Relaxed structures from a DFT study of one Ne atom on free-standing pristine monolayer 1H-MoSe2

They can include metastable forms, forms that only their symmetry keeps from distorting, and reference structures, such as a clean host or a free molecule. Many lattices were held, and may come from another functional. Learned potentials proposed many of the starting structures, and made any amorphous part.

A sheet (27 Mo, 1 Ne and 54 Se atoms), relaxed in r2SCAN+rVV10:
82
Lattice="14.8841 8.5933 0 -14.8841 8.5933 0 0 0 17" pbc="T T F"
Se -1.653 0.955 5.353
Se 1.656 0.956 5.353
Se -6.615 3.82 5.354
Se -3.307 3.821 5.354
Se 0.001 3.82 5.354
Se 3.309 3.82 5.355
Se 6.616 3.82 5.355
Se -11.575 6.684 5.354
Se -8.268 6.684 5.355
Se -4.961 6.684 5.355
Se -1.653 6.684 5.355
Se 1.654 6.684 5.355
Se 4.962 6.684 5.355
Se 8.269 6.684 5.355
Se 11.577 6.684 5.354
Se -9.921 9.549 5.355
Se -6.615 9.549 5.355
Se -3.307 9.548 5.355
Se 0.001 9.548 5.355
Se 3.308 9.548 5.355
Se 6.615 9.549 5.355
Se 9.922 9.549 5.354
Se -4.961 12.412 5.355
Se -1.653 12.411 5.354
Se 1.655 12.412 5.354
Se 4.962 12.413 5.355
Se 0 15.277 5.354
Mo -3.307 1.91 7.012
Mo 0.001 1.91 7.011
Mo 3.309 1.91 7.013
Mo -8.269 4.775 7.014
Mo -4.961 4.775 7.013
Mo -1.653 4.774 7.013
Mo 1.655 4.774 7.013
Mo 4.962 4.775 7.014
Mo 8.269 4.774 7.014
Mo -13.229 7.639 7.011
Mo -9.922 7.639 7.013
Mo -6.615 7.639 7.014
Mo -3.307 7.639 7.014
Mo 0.001 7.638 7.014
Mo 3.308 7.639 7.014
Mo 6.615 7.639 7.014
Mo 9.923 7.639 7.012
Mo 13.23 7.639 7.013
Mo -8.268 10.504 7.014
Mo -4.961 10.503 7.014
Mo -1.653 10.502 7.014
Mo 1.654 10.503 7.014
Mo 4.962 10.503 7.014
Mo 8.269 10.504 7.013
Mo -3.307 13.368 7.013
Mo 0 13.367 7.012
Mo 3.308 13.368 7.013
Se -1.653 0.956 8.672
Se 1.655 0.955 8.671
Se -6.615 3.82 8.672
Se -3.307 3.819 8.672
Se 0.001 3.819 8.672
Se 3.308 3.82 8.672
Se 6.616 3.82 8.673
Se -11.577 6.684 8.672
Se -8.269 6.684 8.672
Se -4.961 6.684 8.673
Se -1.653 6.683 8.673
Se 1.654 6.684 8.673
Se 4.962 6.684 8.673
Se 8.27 6.685 8.673
Se 11.576 6.684 8.672
Se -9.922 9.549 8.672
Se -6.615 9.548 8.673
Se -3.307 9.548 8.673
Se 0.001 9.548 8.673
Se 3.308 9.548 8.673
Se 6.615 9.549 8.673
Se 9.923 9.549 8.672
Se -4.961 12.413 8.673
Se -1.653 12.413 8.672
Se 1.654 12.413 8.672
Se 4.961 12.413 8.673
Se 0.001 15.277 8.671
Ne -1.694 16.201 11.647

A sheet (27 Mo, 1 Ne and 54 Se atoms), relaxed in r2SCAN+rVV10:
82
Lattice="14.8841 8.5933 0 -14.8841 8.5933 0 0 0 17" pbc="T T F"
Se -1.653 0.955 5.328
Se 1.654 0.955 5.329
Se -6.615 3.819 5.327
Se -3.307 3.819 5.327
Se 0.001 3.82 5.328
Se 3.308 3.82 5.327
Se 6.615 3.819 5.327
Se -11.576 6.684 5.328
Se -8.269 6.684 5.327
Se -4.961 6.684 5.327
Se -1.653 6.684 5.328
Se 1.654 6.684 5.327
Se 4.962 6.684 5.327
Se 8.27 6.684 5.327
Se 11.577 6.684 5.328
Se -9.922 9.548 5.327
Se -6.615 9.548 5.328
Se -3.307 9.548 5.328
Se 0 9.548 5.327
Se 3.308 9.548 5.327
Se 6.616 9.548 5.327
Se 9.923 9.548 5.327
Se -4.961 12.413 5.327
Se -1.654 12.413 5.327
Se 1.654 12.413 5.327
Se 4.962 12.413 5.327
Se 0 15.277 5.329
Mo -3.308 1.91 6.986
Mo 0 1.91 6.987
Mo 3.309 1.911 6.986
Mo -8.268 4.774 6.986
Mo -4.961 4.774 6.986
Mo -1.654 4.774 6.987
Mo 1.655 4.775 6.987
Mo 4.962 4.774 6.986
Mo 8.269 4.774 6.986
Mo -13.23 7.638 6.987
Mo -9.922 7.639 6.987
Mo -6.615 7.639 6.986
Mo -3.307 7.638 6.986
Mo 0.001 7.639 6.986
Mo 3.308 7.638 6.986
Mo 6.616 7.638 6.986
Mo 9.923 7.639 6.986
Mo 13.23 7.638 6.987
Mo -8.269 10.503 6.986
Mo -4.961 10.503 6.986
Mo -1.653 10.504 6.986
Mo 1.654 10.503 6.986
Mo 4.962 10.503 6.986
Mo 8.27 10.503 6.986
Mo -3.307 13.367 6.987
Mo 0 13.366 6.986
Mo 3.308 13.367 6.987
Se -1.654 0.955 8.645
Se 1.655 0.955 8.645
Se -6.615 3.819 8.645
Se -3.307 3.819 8.646
Se 0.001 3.82 8.646
Se 3.308 3.82 8.646
Se 6.615 3.819 8.645
Se -11.576 6.684 8.646
Se -8.268 6.683 8.646
Se -4.961 6.684 8.645
Se -1.653 6.684 8.645
Se 1.654 6.684 8.646
Se 4.962 6.684 8.645
Se 8.269 6.684 8.645
Se 11.577 6.684 8.646
Se -9.922 9.548 8.646
Se -6.615 9.548 8.645
Se -3.307 9.548 8.645
Se 0 9.548 8.645
Se 3.308 9.548 8.645
Se 6.616 9.548 8.644
Se 9.923 9.548 8.645
Se -4.961 12.413 8.645
Se -1.653 12.413 8.646
Se 1.654 12.412 8.646
Se 4.962 12.412 8.645
Se 0 15.276 8.645
Ne 0 17.182 11.673

A sheet (27 Mo, 1 Ne and 54 Se atoms), relaxed in r2SCAN+rVV10:
82
Lattice="14.8841 8.5933 0 -14.8841 8.5933 0 0 0 17" pbc="T T F"
Se -1.745 1.008 6.849
Se 1.745 1.008 6.849
Se -6.602 3.812 6.84
Se 6.602 3.812 6.84
Se -3.313 3.852 6.843
Se 3.313 3.851 6.842
Se 0 3.951 6.787
Se -11.463 6.618 6.788
Se 11.463 6.619 6.788
Se -8.229 6.668 6.838
Se -4.953 6.691 6.834
Se -1.659 6.727 6.838
Se 1.66 6.726 6.838
Se 4.954 6.691 6.834
Se 8.229 6.668 6.838
Se -9.892 9.537 6.842
Se -6.613 9.538 6.834
Se 6.613 9.538 6.834
Se 9.892 9.538 6.842
Se -3.318 9.552 6.833
Se 0 9.564 6.84
Se 3.318 9.551 6.833
Se -4.995 12.387 6.838
Se -1.679 12.392 6.842
Se 1.678 12.392 6.842
Se 4.995 12.387 6.838
Se 0 15.172 6.849
Ne 0 0.001 8.498
Mo -3.374 1.948 8.5
Mo 3.373 1.948 8.5
Mo 0 2.178 8.5
Mo -8.245 4.76 8.5
Mo -4.96 4.793 8.5
Mo -1.642 4.829 8.5
Mo 1.643 4.827 8.5
Mo 4.96 4.793 8.5
Mo 8.245 4.761 8.5
Mo -12.999 7.505 8.5
Mo 12.999 7.505 8.5
Mo -9.881 7.603 8.5
Mo -6.597 7.637 8.5
Mo 6.597 7.637 8.5
Mo 9.881 7.603 8.5
Mo -3.315 7.656 8.5
Mo 0 7.667 8.5
Mo 3.315 7.656 8.5
Mo -8.254 10.492 8.5
Mo -4.972 10.488 8.5
Mo -1.671 10.496 8.5
Mo 1.671 10.496 8.5
Mo 4.972 10.488 8.5
Mo 8.254 10.492 8.5
Mo -3.36 13.35 8.5
Mo 0 13.292 8.5
Mo 3.36 13.35 8.5
Se -1.744 1.008 10.15
Se 1.744 1.007 10.15
Se -6.602 3.812 10.161
Se 6.602 3.812 10.161
Se -3.313 3.852 10.158
Se 3.313 3.851 10.158
Se 0 3.951 10.213
Se -11.463 6.618 10.212
Se 11.463 6.619 10.212
Se -8.229 6.668 10.163
Se -4.954 6.692 10.167
Se -1.659 6.727 10.163
Se 1.66 6.726 10.162
Se 4.954 6.691 10.167
Se 8.229 6.668 10.163
Se -9.892 9.537 10.158
Se -6.613 9.538 10.167
Se 6.613 9.538 10.167
Se 9.892 9.538 10.159
Se -3.318 9.552 10.167
Se 0 9.564 10.16
Se 3.318 9.551 10.167
Se -4.995 12.387 10.163
Se -1.679 12.392 10.158
Se 1.678 12.392 10.158
Se 4.995 12.387 10.163
Se 0 15.173 10.15

A sheet (27 Mo, 1 Ne and 54 Se atoms), relaxed in r2SCAN+rVV10:
82
Lattice="14.8841 8.5933 0 -14.8841 8.5933 0 0 0 17" pbc="T T F"
Ne 0.073 0.059 5.321
Se -1.654 0.954 8.36
Se 1.654 0.954 8.36
Se -6.615 3.818 8.361
Se -3.308 3.818 8.361
Se 0 3.818 8.36
Se 3.308 3.818 8.361
Se 6.615 3.818 8.361
Se -11.577 6.683 8.36
Se -8.269 6.683 8.36
Se -4.962 6.683 8.36
Se -1.654 6.683 8.361
Se 1.654 6.683 8.361
Se 4.961 6.683 8.36
Se 8.269 6.683 8.361
Se 11.577 6.683 8.36
Se -9.923 9.547 8.361
Se -6.615 9.547 8.36
Se -3.308 9.547 8.36
Se 0 9.547 8.361
Se 3.308 9.547 8.36
Se 6.615 9.547 8.36
Se 9.923 9.547 8.361
Se -4.962 12.411 8.361
Se -1.654 12.411 8.361
Se 1.653 12.411 8.361
Se 4.961 12.411 8.36
Se 0 15.276 8.359
Mo -3.307 1.908 10.02
Mo 0 1.908 10.019
Mo 3.306 1.908 10.02
Mo -8.269 4.773 10.019
Mo -4.962 4.773 10.02
Mo -1.654 4.773 10.02
Mo 1.653 4.773 10.02
Mo 4.962 4.774 10.02
Mo 8.269 4.773 10.02
Mo -13.231 7.638 10.019
Mo -9.923 7.637 10.019
Mo -6.615 7.638 10.019
Mo -3.308 7.638 10.02
Mo 0 7.637 10.02
Mo 3.308 7.638 10.02
Mo 6.615 7.637 10.02
Mo 9.923 7.637 10.019
Mo 13.231 7.637 10.019
Mo -8.268 10.502 10.02
Mo -4.962 10.502 10.019
Mo -1.655 10.501 10.019
Mo 1.654 10.501 10.019
Mo 4.961 10.502 10.019
Mo 8.268 10.502 10.019
Mo -3.308 13.367 10.019
Mo 0 13.368 10.019
Mo 3.307 13.367 10.019
Se -1.654 0.954 11.678
Se 1.653 0.953 11.679
Se -6.616 3.818 11.678
Se -3.308 3.818 11.678
Se 0 3.817 11.678
Se 3.307 3.818 11.678
Se 6.615 3.818 11.679
Se -11.577 6.683 11.678
Se -8.269 6.683 11.678
Se -4.962 6.683 11.679
Se -1.654 6.683 11.679
Se 1.654 6.683 11.678
Se 4.961 6.683 11.679
Se 8.269 6.683 11.678
Se 11.577 6.683 11.678
Se -9.923 9.547 11.678
Se -6.615 9.547 11.679
Se -3.308 9.547 11.679
Se 0 9.547 11.678
Se 3.308 9.547 11.679
Se 6.615 9.547 11.679
Se 9.922 9.547 11.678
Se -4.961 12.412 11.678
Se -1.654 12.412 11.678
Se 1.654 12.412 11.677
Se 4.961 12.412 11.678
Se 0 15.276 11.679
